Relaxed structures from a DFT study of interstitial O in amorphous In-Ga-Zn oxide (In:Ga:Zn = 4:1:1)

They can include metastable forms and reference structures, such as a clean host or a free molecule. Learned potentials proposed many of the starting structures, and made any amorphous part.

A periodic cell (Ga12In48O102Zn12), relaxed in r2SCAN:
174
Lattice="13.239 0 0 0 13.239 0 0 0 13.239" pbc="T T T"
O 7.08 5.292 0.05
O 4.026 9.967 0.401
O 10.635 11.008 0.368
O 9.464 7.138 0.486
O 1.481 2 0.617
O 11.201 4.937 0.557
O 3.843 0.153 0.764
In 0.433 4.014 0.84
O 6.067 8.108 0.816
In 5.446 4.24 0.956
O 11.728 8.44 1.012
Zn 8.527 1.883 1.086
In 3.658 7.888 1.077
O 0.218 6.216 1.227
Ga 11.511 6.634 1.225
O 8.536 13.13 1.156
In 12.991 0.85 1.412
In 0.177 9.475 1.543
O 6.407 11.143 1.564
In 4.309 11.653 1.586
O 3.919 3.103 1.691
In 7.646 6.697 1.673
O 6.715 2.551 1.805
O 8.81 4.91 1.946
In 2.799 1.359 2.193
O 12.466 2.769 2.211
O 3.212 6.085 2.169
O 1.835 8.588 2.31
In 10.747 11.423 2.398
O 1.26 13.076 2.448
In 10.694 4.095 2.498
Ga 7.701 12.137 2.515
O 11.46 0.068 2.608
O 6.115 5.401 2.704
In 6.17 9.328 2.69
O 9.339 2.432 2.863
Zn 3.005 4.127 2.986
O 11.091 6.138 2.989
O 12.563 10.653 3.013
Ga 5.989 1.478 3.131
O 1.086 4.511 3.117
In 1.211 6.624 3.117
O 7.834 8.196 3.105
O 4.436 8.325 3.057
O 8.947 10.951 3.162
O 4.383 0.689 3.443
In 7.661 3.966 3.389
O 3.908 11.024 3.462
O 7.111 0.117 3.717
In 4.561 6.352 3.925
In 10.785 1.427 4.053
O 2.255 2.193 4.16
O 12.98 7.712 4.245
In 2.829 9.219 4.154
In 0.353 12.365 4.17
In 0.181 3.024 4.254
Ga 11.219 7.148 4.459
O 6.555 10.458 4.497
O 6.609 2.501 4.621
O 11.229 3.552 4.586
O 3.976 4.43 4.641
In 8.44 9.445 4.699
O 12.761 1.097 4.841
O 2.504 7.09 4.838
O 10.519 8.865 4.791
O 1.295 10.405 4.925
O 8.26 5.112 5.024
In 12.576 9.634 5.045
Ga 4.971 11.188 4.998
Ga 3.385 0.8 5.055
O 9.69 0.284 5.342
O 5.483 7.187 5.536
O 12.154 11.614 5.607
O 1.873 13.03 5.592
In 7.803 1.003 5.654
Zn 5.317 3.493 5.662
O 3.897 9.943 5.914
O 4.479 12.676 5.917
Zn 2.74 3.533 6.01
In 9.933 4.548 6.127
O 10.83 6.507 6.155
O 4.077 2.026 6.349
O 0.808 3.133 6.375
In 7.11 6.25 6.436
O 8.13 8.098 6.403
Zn 2.417 11.216 6.409
O 9.023 10.626 6.488
Ga 2.241 6.514 6.597
In 10.491 12.155 6.696
In 0.565 0.979 6.769
O 8.743 2.65 6.785
Zn 4.736 8.396 6.9
O 0.496 5.913 6.957
In 9.991 8.693 7.092
O 12.167 8.955 7.105
O 6.025 4.403 7.154
O 3.058 4.996 7.244
O 6.971 13.075 7.207
Zn 12.322 7.04 7.387
Zn 7.393 11.108 7.458
O 11.373 3.87 7.574
Ga 13.197 4.255 7.603
O 2.879 7.898 7.616
In 4.956 0.588 7.658
O 11.995 0.639 7.704
O 8.667 5.29 7.908
In 10.396 2.069 8.008
O 1.457 11.343 8.032
O 5.886 9.835 8.06
O 5.855 6.949 8.181
O 1.946 1.117 8.307
O 9.609 0.106 8.359
In 7.459 3.557 8.449
O 10.998 10.958 8.538
In 4.588 5.264 8.612
In 13.031 10.308 8.562
O 6.212 1.77 8.971
In 7.019 8.345 9.076
O 9.095 8.477 9.086
O 4.149 12.611 9.09
O 11.488 6.917 9.159
O 0.443 3.991 9.345
In 7.803 0.302 9.391
O 7.753 11.326 9.395
Zn 1.891 2.663 9.466
In 11.388 12.92 9.53
O 8.917 2.446 9.604
In 9.694 5.978 9.56
In 2.504 8.039 9.641
In 1.973 12.668 9.599
In 5.011 10.855 9.685
O 0.489 8.707 9.775
O 6.127 4.461 9.984
O 3.449 3.629 10.062
O 3.425 6.297 10.129
In 9.503 10.332 10.062
O 13.097 11.87 10.197
O 3.329 9.78 10.27
Zn 5.185 2.741 10.431
O 11.394 1.606 10.48
Ga 12.215 7.948 10.524
O 10.621 4.467 10.795
O 1.32 1.375 10.903
O 6.202 8.128 10.999
Ga 9.989 2.721 11.107
In 12.721 4.708 11.051
O 8.439 6.102 11.141
O 10.329 12.018 11.124
O 11.146 9.308 11.224
Ga 3.12 4.945 11.374
O 7.64 0.225 11.488
In 6.328 6.03 11.471
Ga 12.889 1.543 11.639
O 5.601 11.286 11.63
O 2.536 12.216 11.558
O 4.676 1.473 11.726
O 12.63 6.684 11.744
Zn 5.749 13.192 11.821
In 12.221 11.374 12.11
O 1.489 4.921 12.234
O 8.378 10.075 12.22
In 2.526 10.216 12.166
In 2.774 0.907 12.37
O 12.62 3.148 12.427
O 4.575 5.17 12.471
O 2.454 8.033 12.556
In 6.271 9.569 12.57
In 8.84 12.157 12.603
O 9.206 2.863 12.75
O 12.504 0.144 12.777
Zn 1.04 6.826 12.789
In 9.24 5.048 12.876
O 0.581 10.403 13.003
In 10.039 8.995 13.07

A periodic cell (Ga12In48O102Zn12), relaxed in r2SCAN:
174
Lattice="13.239 0 0 0 13.239 0 0 0 13.239" pbc="T T T"
O 7.082 5.286 0.042
O 10.57 11.097 0.314
O 9.59 7.046 0.404
O 4.065 9.98 0.377
O 1.417 1.917 0.581
O 11.526 4.994 0.743
O 3.861 0.157 0.761
In 0.299 3.857 0.81
O 6.113 8.109 0.812
In 5.434 4.242 0.959
Zn 8.527 1.923 1.077
In 3.667 7.924 1.116
O 8.454 13.196 1.118
O 0.088 7.031 1.322
In 12.981 0.681 1.417
Ga 11.385 6.806 1.355
O 11.315 8.737 1.408
In 0.142 9.243 1.534
O 3.833 3.147 1.601
O 6.442 11.148 1.564
In 4.339 11.659 1.584
In 7.659 6.673 1.656
O 6.702 2.573 1.817
O 8.854 4.877 1.866
In 2.791 1.374 2.161
O 12.391 2.583 2.234
O 3.187 6.11 2.197
O 1.949 8.69 2.37
In 10.847 11.108 2.382
In 10.729 4.126 2.541
Ga 7.76 12.156 2.499
O 1.317 13.046 2.462
O 11.493 13.077 2.634
O 6.137 5.398 2.702
In 6.231 9.331 2.678
O 9.356 2.437 2.859
Zn 2.936 4.165 2.927
O 0.938 4.558 2.854
O 12.713 10.56 3.048
Ga 6.016 1.474 3.147
O 10.931 6.204 3.064
In 1.235 6.692 3.129
O 7.911 8.194 3.053
O 4.51 8.317 3.078
O 8.983 10.953 3.15
O 4.375 0.754 3.439
In 7.691 3.966 3.372
O 3.972 11.047 3.469
O 7.119 0.101 3.728
In 10.827 1.351 3.936
In 4.574 6.349 3.939
O 2.223 2.272 4.094
In 0.172 3.02 4.195
In 2.897 9.256 4.18
In 0.368 12.325 4.163
O 12.995 7.661 4.338
Ga 11.208 7.178 4.527
O 6.595 10.443 4.5
O 6.622 2.514 4.624
O 11.264 3.565 4.572
O 3.947 4.423 4.592
In 8.475 9.447 4.686
O 12.77 1.081 4.809
O 10.56 8.916 4.831
O 2.526 7.09 4.857
Ga 3.386 0.822 5.037
O 8.281 5.113 5.006
O 1.362 10.409 5.005
Ga 5.029 11.206 5.003
In 12.66 9.613 5.087
O 9.728 0.342 5.344
Zn 5.31 3.519 5.643
O 5.499 7.167 5.557
O 12.204 11.592 5.648
O 1.886 13.068 5.572
In 7.83 1.021 5.654
O 3.963 9.963 5.933
O 4.478 12.687 5.91
Zn 2.731 3.55 5.994
In 9.947 4.546 6.12
O 10.817 6.516 6.208
O 4.065 2.045 6.328
O 0.797 3.157 6.335
In 7.141 6.258 6.449
O 8.166 8.104 6.379
Zn 2.481 11.264 6.432
O 9.015 10.655 6.478
Ga 2.247 6.521 6.613
In 0.551 0.994 6.737
In 10.506 12.166 6.659
O 8.734 2.672 6.79
Zn 4.765 8.4 6.91
O 0.507 5.922 6.987
O 6.016 4.417 7.147
In 10.004 8.753 7.107
O 12.19 8.94 7.132
O 3.068 4.994 7.244
O 6.966 13.094 7.197
Zn 12.315 7.029 7.422
Zn 7.389 11.121 7.456
In 4.954 0.605 7.647
O 11.375 3.865 7.573
Ga 13.197 4.256 7.596
O 2.911 7.891 7.634
O 11.991 0.632 7.684
O 8.66 5.296 7.91
In 10.391 2.063 7.986
O 1.49 11.342 8.043
O 5.886 9.846 8.084
O 5.871 6.959 8.202
O 9.599 0.107 8.333
O 1.914 1.138 8.293
In 7.445 3.568 8.449
In 13.044 10.321 8.545
O 10.985 10.931 8.514
In 4.58 5.293 8.624
O 6.197 1.784 8.972
In 7.001 8.366 9.123
O 9.085 8.476 9.093
O 4.122 12.633 9.077
O 11.495 6.895 9.198
In 7.803 0.313 9.38
O 0.422 4.004 9.352
O 7.746 11.342 9.387
Zn 1.866 2.665 9.474
In 11.374 12.905 9.5
O 8.922 2.47 9.598
In 9.657 6.032 9.559
In 1.951 12.683 9.602
In 2.501 8.047 9.651
In 4.977 10.878 9.688
O 0.487 8.723 9.783
O 6.089 4.471 9.989
O 3.358 6.273 10.147
In 9.487 10.344 10.052
O 3.389 3.62 10.153
O 13.08 11.862 10.182
O 3.326 9.777 10.301
O 11.382 1.597 10.443
Zn 5.149 2.751 10.432
Ga 12.218 7.964 10.534
O 1.312 1.345 10.889
O 10.575 4.524 10.874
In 12.7 4.743 11.046
O 6.153 8.143 11.02
Ga 10.006 2.726 11.091
O 8.394 6.144 11.131
O 10.313 12.02 11.083
O 11.13 9.303 11.249
Ga 3.071 4.955 11.441
O 7.665 0.261 11.475
In 6.294 6.046 11.485
Ga 12.875 1.497 11.611
O 5.609 11.325 11.614
O 2.484 12.186 11.574
O 4.667 1.469 11.721
O 12.633 6.705 11.758
Zn 5.782 13.222 11.828
In 12.2 11.332 12.094
O 8.342 10.085 12.204
In 2.484 10.188 12.194
O 12.552 3.116 12.343
In 2.772 0.879 12.362
O 1.432 4.936 12.361
O 4.549 5.21 12.502
O 2.48 8.018 12.587
In 6.225 9.601 12.578
In 8.857 12.191 12.602
O 12.488 0.101 12.745
O 9.255 2.89 12.756
In 9.27 5.043 12.834
Zn 1.015 6.85 12.834
O 0.5 10.259 12.998
In 9.963 9.031 13.062

A periodic cell (Ga12In48O103Zn12), relaxed in r2SCAN:
175
Lattice="13.239 0 0 0 13.239 0 0 0 13.239" pbc="T T T"
O 7.142 5.253 0.069
O 5.401 7.313 0.208
O 4.138 9.949 0.324
O 10.572 11.09 0.311
O 9.626 7.015 0.423
O 1.442 1.924 0.583
O 3.883 0.151 0.749
O 6.494 8.175 0.738
In 0.301 3.848 0.81
O 11.582 4.978 0.781
In 5.479 4.221 0.961
Zn 8.552 1.92 1.085
In 3.521 7.891 1.075
O 8.476 13.193 1.121
O 0.094 7.045 1.33
In 13.002 0.666 1.409
Ga 11.4 6.798 1.36
O 11.309 8.741 1.405
In 0.137 9.248 1.521
In 4.38 11.643 1.536
O 6.481 11.117 1.564
O 3.899 3.122 1.675
O 6.73 2.545 1.828
In 7.789 6.603 1.765
O 8.895 4.808 1.885
In 2.811 1.359 2.16
O 12.401 2.55 2.239
O 3.122 6.082 2.222
O 1.942 8.701 2.37
In 10.856 11.082 2.377
O 1.339 13.027 2.45
Ga 7.785 12.155 2.497
In 10.767 4.11 2.561
O 11.53 13.043 2.643
O 6.181 5.377 2.721
In 6.207 9.373 2.77
O 9.375 2.406 2.879
Zn 2.926 4.145 2.94
O 0.918 4.542 2.868
O 4.53 8.267 2.967
Ga 6.008 1.454 3.146
O 10.895 6.22 3.066
O 7.891 8.212 3.079
O 12.717 10.537 3.057
In 1.222 6.674 3.154
O 8.997 10.951 3.165
O 4.378 0.71 3.446
In 7.715 3.911 3.395
O 4.1 10.967 3.424
O 7.123 0.088 3.727
In 10.848 1.325 3.931
In 4.582 6.333 3.904
O 2.232 2.257 4.088
In 0.372 12.314 4.147
In 0.184 3.006 4.204
In 2.937 9.238 4.158
O 12.998 7.643 4.35
Ga 11.21 7.173 4.535
O 6.612 2.492 4.631
O 11.284 3.565 4.582
O 3.94 4.431 4.606
O 6.625 10.454 4.575
In 8.501 9.454 4.71
O 12.781 1.069 4.81
O 10.577 8.915 4.844
O 2.541 7.115 4.864
Ga 3.383 0.83 5.041
O 8.298 5.118 4.992
O 1.392 10.4 4.97
Ga 5.045 11.225 5.028
In 12.69 9.602 5.094
O 9.742 0.332 5.347
O 5.522 7.206 5.49
Zn 5.311 3.523 5.64
O 1.892 13.055 5.56
In 7.845 1.017 5.651
O 12.234 11.582 5.656
O 3.966 9.96 5.915
O 4.48 12.697 5.922
Zn 2.741 3.573 6.027
In 9.951 4.549 6.131
O 10.821 6.518 6.217
O 4.061 2.056 6.33
O 0.814 3.148 6.339
In 7.135 6.264 6.418
O 8.175 8.11 6.41
Zn 2.474 11.25 6.422
O 9.042 10.657 6.489
Ga 2.253 6.546 6.623
In 0.558 0.977 6.73
In 10.534 12.163 6.66
O 8.741 2.678 6.783
Zn 4.76 8.392 6.893
O 0.514 5.917 6.971
O 6.028 4.431 7.133
In 10.032 8.754 7.118
O 12.219 8.929 7.137
O 6.971 13.113 7.201
O 3.084 5.027 7.255
Zn 12.323 7.015 7.433
Zn 7.405 11.144 7.44
O 11.385 3.857 7.569
Ga 13.204 4.253 7.587
In 4.959 0.636 7.657
O 11.998 0.623 7.675
O 2.906 7.908 7.663
O 8.663 5.308 7.91
In 10.396 2.058 7.978
O 5.895 9.88 8.037
O 1.495 11.339 8.038
O 5.851 6.993 8.142
O 9.611 0.102 8.329
O 1.911 1.129 8.285
In 7.448 3.586 8.455
O 11.005 10.923 8.518
In 4.6 5.312 8.636
In 13.062 10.306 8.558
O 6.202 1.805 8.988
In 7.025 8.385 9.039
O 9.112 8.478 9.091
O 4.118 12.65 9.066
O 11.493 6.876 9.202
O 0.423 4.011 9.347
In 7.813 0.327 9.37
Zn 1.867 2.663 9.449
O 7.757 11.351 9.378
In 11.392 12.903 9.494
O 8.926 2.465 9.588
In 9.624 6.066 9.574
In 4.98 10.889 9.644
In 1.959 12.684 9.597
In 2.518 8.044 9.698
O 0.489 8.704 9.8
O 6.125 4.53 9.986
O 3.395 3.637 10.068
In 9.491 10.351 10.054
O 3.43 6.298 10.206
O 13.096 11.859 10.184
O 3.329 9.805 10.29
O 11.392 1.602 10.428
Zn 5.175 2.84 10.472
Ga 12.209 7.954 10.534
O 1.323 1.362 10.884
O 10.54 4.525 10.88
O 6.185 8.232 10.933
In 12.673 4.734 11.029
Ga 10.003 2.711 11.086
O 10.333 12.027 11.079
O 8.374 6.206 11.155
O 11.133 9.299 11.254
Ga 3.07 4.912 11.416
O 7.698 0.284 11.471
Ga 12.883 1.502 11.6
In 6.258 6.128 11.579
O 5.592 11.412 11.563
O 2.484 12.21 11.576
O 4.672 1.524 11.723
Zn 5.809 0.06 11.793
O 12.568 6.685 11.77
In 12.204 11.338 12.095
O 8.362 10.108 12.177
In 2.489 10.219 12.183
O 12.556 3.118 12.336
O 1.434 4.94 12.339
In 2.79 0.899 12.355
O 4.594 4.957 12.422
O 2.366 8.064 12.525
In 6.225 9.685 12.467
In 8.884 12.207 12.598
O 12.488 0.113 12.738
O 9.277 2.873 12.759
In 9.254 5.031 12.805
Zn 0.96 6.833 12.81
O 0.516 10.32 13.029
In 9.954 9.015 13.055

A periodic cell (Ga12In48O103Zn12), relaxed in HSE06:
175
Lattice="13.239 0 0 0 13.239 0 0 0 13.239" pbc="T T T"
O 7.139 5.27 0.087
O 5.391 7.331 0.241
O 4.133 9.965 0.321
O 10.584 11.086 0.308
O 9.627 7.011 0.403
O 1.458 1.918 0.596
O 6.468 8.179 0.734
O 3.835 0.121 0.77
In 0.321 3.844 0.824
O 11.606 4.978 0.791
In 5.478 4.239 0.981
Zn 8.556 1.914 1.086
In 3.517 7.914 1.101
O 8.471 13.178 1.098
O 0.103 7.052 1.339
In 13.015 0.684 1.435
Ga 11.408 6.794 1.354
O 11.325 8.72 1.36
In 0.131 9.254 1.52
In 4.369 11.629 1.549
O 6.457 11.126 1.593
O 3.905 3.138 1.685
O 6.735 2.561 1.839
In 7.793 6.611 1.759
O 8.902 4.827 1.894
In 2.82 1.372 2.165
O 12.425 2.568 2.243
O 3.128 6.109 2.249
O 1.928 8.716 2.387
In 10.854 11.143 2.364
Ga 7.779 12.16 2.489
O 1.327 13.056 2.488
In 10.776 4.12 2.556
O 11.51 13.088 2.634
O 6.187 5.389 2.724
In 6.214 9.365 2.758
O 9.394 2.423 2.867
O 0.929 4.554 2.878
Zn 2.935 4.155 2.959
O 4.526 8.296 2.987
O 12.694 10.552 3.038
O 10.909 6.222 3.059
O 7.894 8.221 3.056
Ga 6.019 1.469 3.157
In 1.222 6.687 3.157
O 9.004 10.964 3.15
In 7.724 3.921 3.388
O 4.051 10.991 3.434
O 4.385 0.745 3.452
O 7.144 0.106 3.716
In 10.849 1.347 3.943
In 4.581 6.346 3.907
O 2.235 2.264 4.094
In 0.192 3.012 4.197
In 2.916 9.251 4.168
In 0.379 12.32 4.167
O 12.996 7.658 4.351
Ga 11.213 7.177 4.525
O 6.633 2.501 4.633
O 11.287 3.566 4.569
O 3.952 4.447 4.619
O 6.612 10.445 4.556
In 8.506 9.464 4.687
O 12.783 1.085 4.809
O 10.571 8.91 4.83
O 2.528 7.125 4.872
Ga 3.384 0.833 5.046
O 8.295 5.1 5.002
O 1.367 10.407 4.974
Ga 5.032 11.218 5.012
In 12.661 9.616 5.077
O 9.753 0.354 5.359
O 5.518 7.184 5.5
In 7.854 1.021 5.645
Zn 5.321 3.523 5.645
O 12.208 11.592 5.625
O 1.885 13.072 5.583
O 3.959 9.963 5.913
O 4.487 12.697 5.905
Zn 2.752 3.571 6.038
In 9.951 4.55 6.123
O 10.83 6.503 6.194
O 4.071 2.046 6.341
O 0.811 3.17 6.334
O 8.191 8.092 6.345
In 7.143 6.265 6.415
Zn 2.455 11.256 6.427
O 9.051 10.652 6.479
Ga 2.258 6.541 6.625
In 0.541 1.009 6.725
In 10.529 12.167 6.659
O 8.738 2.676 6.781
Zn 4.769 8.392 6.887
O 0.523 5.932 7.021
O 6.039 4.438 7.138
In 10.006 8.741 7.097
O 12.181 8.949 7.125
O 6.983 13.113 7.178
O 3.1 5.032 7.262
Zn 12.311 7.032 7.418
O 11.382 3.849 7.548
Zn 7.423 11.143 7.46
In 4.989 0.614 7.638
Ga 13.197 4.259 7.592
O 11.992 0.642 7.678
O 2.923 7.894 7.664
O 8.667 5.293 7.91
In 10.386 2.061 7.956
O 5.875 6.998 8.144
O 5.897 9.887 8.085
O 1.499 11.298 8.065
O 9.623 0.118 8.329
O 1.841 1.129 8.306
In 7.442 3.579 8.451
O 11.025 10.963 8.513
In 4.613 5.33 8.633
In 13.048 10.305 8.559
O 6.219 1.781 8.981
O 4.085 12.645 9.016
In 7.008 8.387 9.079
O 9.075 8.525 9.059
O 11.435 6.909 9.176
In 7.835 0.324 9.367
O 0.399 4 9.351
O 7.822 11.377 9.369
Zn 1.845 2.655 9.484
In 11.395 12.92 9.495
O 8.943 2.479 9.577
In 9.635 6.004 9.573
In 4.887 10.884 9.627
In 1.928 12.689 9.589
In 2.488 8.02 9.672
O 0.468 8.682 9.761
O 6.106 4.514 9.974
In 9.523 10.36 10.029
O 3.38 3.619 10.096
O 3.405 6.287 10.198
O 13.086 11.866 10.188
O 3.32 9.742 10.315
O 11.393 1.581 10.476
Zn 5.152 2.809 10.461
Ga 12.191 7.94 10.514
O 1.321 1.339 10.916
O 10.572 4.514 10.878
In 12.694 4.711 11.05
O 6.213 8.175 10.966
Ga 10.008 2.714 11.082
O 8.375 6.134 11.136
O 10.354 12.015 11.083
O 11.119 9.28 11.239
Ga 3.081 4.906 11.424
O 7.712 0.26 11.458
O 5.605 11.368 11.507
O 2.504 12.18 11.54
Ga 12.886 1.489 11.633
In 6.268 6.092 11.586
O 4.663 1.465 11.702
O 12.61 6.668 11.72
Zn 5.827 0.021 11.762
In 12.214 11.353 12.103
O 8.361 10.105 12.205
In 2.483 10.203 12.19
In 2.792 0.856 12.357
O 12.586 3.114 12.354
O 1.455 4.932 12.362
O 4.614 4.94 12.422
In 6.23 9.667 12.445
O 2.355 8.074 12.582
In 8.895 12.19 12.585
O 9.271 2.89 12.748
O 12.514 0.105 12.776
In 9.24 5.03 12.812
Zn 0.964 6.82 12.821
In 9.965 9.015 13.045
O 0.513 10.322 13.029

A periodic cell (Ga12In48O102Zn12), relaxed in HSE06:
174
Lattice="13.239 0 0 0 13.239 0 0 0 13.239" pbc="T T T"
O 7.084 5.304 0.062
O 10.583 11.092 0.313
O 9.574 7.053 0.394
O 4.041 10 0.388
O 1.435 1.915 0.596
O 11.518 4.997 0.738
O 3.812 0.136 0.783
In 0.326 3.851 0.82
O 6.106 8.141 0.821
In 5.44 4.255 0.976
Zn 8.535 1.918 1.081
O 8.457 13.183 1.1
In 3.641 7.967 1.151
Ga 11.389 6.803 1.349
O 0.095 7.032 1.328
In 12.994 0.702 1.442
O 11.329 8.713 1.363
In 0.126 9.251 1.535
O 3.851 3.161 1.628
O 6.415 11.17 1.597
In 4.325 11.653 1.6
In 7.658 6.689 1.655
O 6.71 2.588 1.827
O 8.858 4.9 1.883
In 2.799 1.389 2.168
O 12.414 2.608 2.234
O 3.19 6.142 2.218
O 1.923 8.708 2.393
In 10.838 11.18 2.371
In 10.737 4.136 2.539
Ga 7.753 12.167 2.493
O 1.304 13.076 2.5
O 11.466 13.132 2.618
O 6.14 5.412 2.705
In 6.226 9.34 2.673
O 9.374 2.457 2.851
Zn 2.945 4.182 2.944
O 0.947 4.57 2.859
O 7.899 8.21 3.04
O 12.682 10.58 3.029
O 10.951 6.204 3.058
In 1.23 6.705 3.133
O 4.502 8.345 3.093
O 8.985 10.971 3.141
Ga 6.021 1.492 3.157
O 4.379 0.78 3.447
In 7.696 3.98 3.368
O 3.939 11.06 3.479
O 7.137 0.127 3.717
In 4.572 6.366 3.94
In 10.826 1.374 3.95
O 2.224 2.28 4.101
In 0.18 3.025 4.188
In 2.875 9.268 4.191
In 0.376 12.33 4.183
O 12.989 7.682 4.335
Ga 11.21 7.183 4.518
O 6.585 10.44 4.498
O 6.637 2.526 4.625
O 11.267 3.567 4.561
O 3.954 4.444 4.606
In 8.476 9.457 4.668
O 12.77 1.097 4.806
O 10.55 8.91 4.82
O 2.51 7.099 4.863
Ga 3.385 0.824 5.044
O 8.278 5.1 5.016
O 1.335 10.417 5.005
Ga 5.014 11.199 4.995
In 12.627 9.63 5.071
O 9.737 0.364 5.356
In 7.836 1.026 5.644
Zn 5.315 3.52 5.646
O 5.495 7.15 5.563
O 12.176 11.607 5.617
O 1.877 13.084 5.593
O 3.95 9.964 5.933
O 4.478 12.685 5.899
Zn 2.74 3.549 6.005
In 9.947 4.549 6.113
O 10.826 6.502 6.186
O 4.074 2.035 6.338
O 0.793 3.176 6.329
O 8.177 8.091 6.331
In 7.146 6.26 6.444
Zn 2.459 11.268 6.438
O 9.025 10.651 6.471
Ga 2.249 6.517 6.615
In 0.534 1.024 6.732
In 10.5 12.17 6.658
O 8.73 2.67 6.786
Zn 4.767 8.399 6.904
O 0.512 5.936 7.031
O 6.027 4.424 7.149
In 9.98 8.744 7.091
O 12.153 8.96 7.12
O 3.082 5 7.249
O 6.976 13.097 7.171
Zn 12.303 7.046 7.41
Zn 7.404 11.124 7.472
In 4.981 0.582 7.63
O 11.372 3.86 7.556
Ga 13.191 4.262 7.598
O 2.924 7.876 7.639
O 11.987 0.657 7.69
O 8.664 5.279 7.909
In 10.381 2.066 7.964
O 5.885 9.855 8.126
O 1.488 11.307 8.067
O 5.893 6.963 8.199
O 9.611 0.123 8.333
O 1.851 1.132 8.31
In 7.441 3.557 8.44
In 13.032 10.317 8.548
O 11.008 10.974 8.508
In 4.594 5.312 8.616
O 6.214 1.759 8.964
O 4.095 12.623 9.033
In 6.991 8.37 9.143
O 9.051 8.537 9.062
O 11.435 6.928 9.174
In 7.824 0.311 9.376
O 0.409 3.993 9.351
O 7.803 11.372 9.377
Zn 1.847 2.652 9.501
In 11.381 12.922 9.502
O 8.94 2.484 9.587
In 9.681 5.943 9.558
In 2.471 8.017 9.633
In 1.924 12.685 9.594
O 0.464 8.696 9.744
In 4.887 10.865 9.674
O 6.077 4.453 9.969
In 9.516 10.359 10.026
O 3.343 6.259 10.141
O 3.38 3.594 10.171
O 13.072 11.866 10.189
O 3.311 9.713 10.325
Zn 5.132 2.718 10.423
O 11.383 1.57 10.497
Ga 12.198 7.948 10.515
O 1.311 1.323 10.919
O 10.628 4.496 10.854
O 6.202 8.081 11.038
Ga 10.014 2.727 11.088
In 12.732 4.717 11.062
O 8.418 6.048 11.121
O 10.334 12.009 11.088
O 11.119 9.285 11.239
Ga 3.087 4.938 11.441
O 7.678 0.234 11.463
In 6.324 5.992 11.479
O 2.502 12.158 11.539
Ga 12.88 1.483 11.646
O 5.613 11.268 11.566
O 4.662 1.404 11.698
O 12.677 6.686 11.705
Zn 5.801 13.173 11.794
In 12.21 11.344 12.102
O 8.341 10.085 12.235
In 2.476 10.175 12.202
In 2.778 0.836 12.362
O 12.587 3.113 12.363
O 1.456 4.927 12.378
O 4.583 5.152 12.479
O 2.477 8.024 12.635
In 6.235 9.569 12.551
In 8.87 12.176 12.592
O 9.257 2.905 12.748
O 12.521 0.091 12.784
Zn 1.02 6.837 12.842
In 9.27 5.04 12.863
O 0.497 10.259 13
In 9.97 9.032 13.053
